Relaxed surfaces of CoAlO3 (R3c)

Miller indices refer to the conventional cell with roughly a = 4.8 Å, c = 12.9 Å. A slab's termination, or an adsorbate's site, needn't be the most stable one. Unless it was free, the lattice is the bulk crystal's, which may come from another functional.

A (01-12) slab (6 Al, 6 Co and 18 O atoms), relaxed in r2SCAN with the first 10 atoms held:
30
Lattice="4.7589 0 0 0 5.1253 0 0 0 23.0959" pbc="T T F"
O 3.131 1.189 10.489
O 4.008 3.752 10.489
Al 0 1.994 10.84
Al 2.379 4.557 10.84
O 0.931 0.542 11.508
O 1.448 3.104 11.508
Co 2.379 1.589 12.211
Co 0 4.152 12.211
O 4.062 2.407 12.607
O 3.077 4.97 12.607
O 1.615 0.746 6.985
O 0.765 3.309 6.985
Al 0.134 1.637 7.445
Al 2.246 4.2 7.445
O 3.817 0.161 7.898
O 3.321 2.724 7.898
Co 2.391 1.212 8.69
Co 4.748 3.774 8.69
O 0.708 2.039 9.146
O 1.672 4.601 9.146
O 1.61 1.533 13.925
O 0.769 4.096 13.925
Al 4.719 2.33 14.364
Al 2.42 4.893 14.364
O 3.827 0.882 14.992
O 3.312 3.445 14.992
Co 2.28 1.938 15.596
Co 0.1 4.501 15.596
O 1.642 0.242 16.022
O 0.737 2.804 16.022

A (11-20) slab (10 Al, 10 Co and 30 O atoms), relaxed in r2SCAN:
50
Lattice="5.1253 0 0 0.7067 6.9582 0 0 0 25.3999" pbc="T T F"
O 0.197 1.771 7.05
O 3.762 4.17 7.249
O 2.447 6.275 7.282
Co 3.939 2.454 7.939
Al 1.502 0.994 7.956
Al 2.095 4.564 8.008
Co 4.109 5.858 8.002
O 3.371 0.705 8.626
O 2.052 2.804 8.555
O 0.57 5.167 8.857
O 3.133 5.201 9.449
O 0.802 0.684 9.604
O 4.583 2.802 9.641
Al 4.16 1.028 10.286
Co 1.223 2.411 10.296
Al 4.59 4.514 10.345
Co 1.589 5.897 10.336
O 4.968 6.28 11.019
O 1.199 4.166 11.07
O 2.736 1.705 11.242
O 0.175 1.71 11.763
O 3.752 4.167 11.955
O 2.399 6.287 12.014
Al 1.631 1.045 12.69
Co 3.794 2.408 12.692
Al 1.984 4.524 12.71
Co 4.147 5.887 12.707
O 3.398 0.688 13.445
O 2.045 2.808 13.385
O 0.529 5.189 13.636
O 3.089 5.185 14.158
O 0.845 0.687 14.33
O 4.615 2.801 14.381
Al 4.236 1.034 15.055
Co 1.236 2.418 15.064
Al 4.513 4.507 15.114
Co 1.577 5.89 15.103
O 1.156 4.163 15.796
O 4.937 6.281 15.759
O 2.779 1.722 15.951
O 0.217 1.688 16.543
O 3.724 4.184 16.774
O 2.405 6.283 16.845
Al 1.742 1.085 17.392
Co 3.756 2.379 17.397
Al 1.855 4.473 17.444
Co 4.292 5.933 17.461
O 2.094 2.796 18.118
O 3.408 0.691 18.151
O 0.551 5.25 18.35

A (0001) slab (6 Al, 6 Co and 18 O atoms), relaxed in r2SCAN with the first 12 atoms held:
30
Lattice="4.7589 0 0 -2.3794 4.1213 0 0 0 26.607" pbc="T T F"
Al 0 0 10.944
Co 0 2.748 11.337
O 1.448 0.031 12.239
O 4.008 1.239 12.239
O 1.682 2.851 12.239
Al 2.379 1.374 13.107
Co 0 0 13.5
O 3.077 0.104 14.403
O 0.931 1.405 14.403
O 3.131 2.612 14.403
Al 0 2.748 15.27
Co 2.379 1.374 15.663
Co 0 0 7.41
O 1.668 0.057 7.912
O 3.875 1.416 7.912
O 1.595 2.648 7.912
Al 0 2.748 8.841
Co 2.379 1.374 9.072
O 0.714 1.469 10.061
O -1.464 2.769 10.061
O 0.75 4.005 10.061
O -0.707 1.444 16.572
O 1.483 2.788 16.572
O -0.776 4.011 16.572
Al 0 0 17.632
Co 0 2.748 17.759
O 0.687 1.333 18.74
O -1.568 2.86 18.74
O 0.881 4.049 18.74
Al 2.379 1.374 18.836

A (10-14) slab (10 Al, 10 Co and 30 O atoms), relaxed in r2SCAN with the first 20 atoms held:
50
Lattice="4.7589 0 0 0 6.994 0 0 0 26.7677" pbc="T T F"
Co 0 2.784 11.138
Co 0 6.281 11.138
O 0.751 1.031 11.362
O 4.008 4.528 11.362
O 3.311 1.979 12.109
O 1.448 5.476 12.109
O 0.697 3.002 12.914
O 4.062 6.499 12.914
Al 0 1.202 13.147
Al 0 4.699 13.147
Co 2.379 2.525 13.688
Co 2.379 6.022 13.688
O 1.628 0.772 13.912
O 3.131 4.269 13.912
O 3.828 1.72 14.659
O 0.931 5.217 14.659
O 1.682 2.743 15.464
O 3.077 6.24 15.464
Al 2.379 0.943 15.696
Al 2.379 4.44 15.696
O 1.451 6.02 7.085
O 0.576 3.385 7.739
O 3.99 0.089 7.765
Al 0.075 5.297 7.982
Al 4.752 1.644 8.205
Co 2.37 6.517 8.536
Co 2.226 3.099 8.617
O 3.131 4.8 8.696
O 1.629 1.295 8.79
O 3.772 2.273 9.569
O 0.927 5.71 9.569
O 1.68 3.262 10.383
O 3.094 6.754 10.375
Al 2.392 1.431 10.599
Al 2.39 4.999 10.585
Co 4.749 5.747 16.239
Co 4.736 2.286 16.252
O 0.75 0.513 16.407
O 3.997 4.017 16.472
O 3.316 1.456 17.239
O 1.431 4.94 17.211
O 4.012 6.022 18.017
Al 0.136 0.592 18.122
O 0.599 2.453 18.09
Al 4.687 4.224 18.343
Co 2.338 2.105 18.683
Co 2.257 5.466 18.795
O 1.64 0.343 19.032
O 3.056 3.765 18.965
O 0.887 4.825 19.697
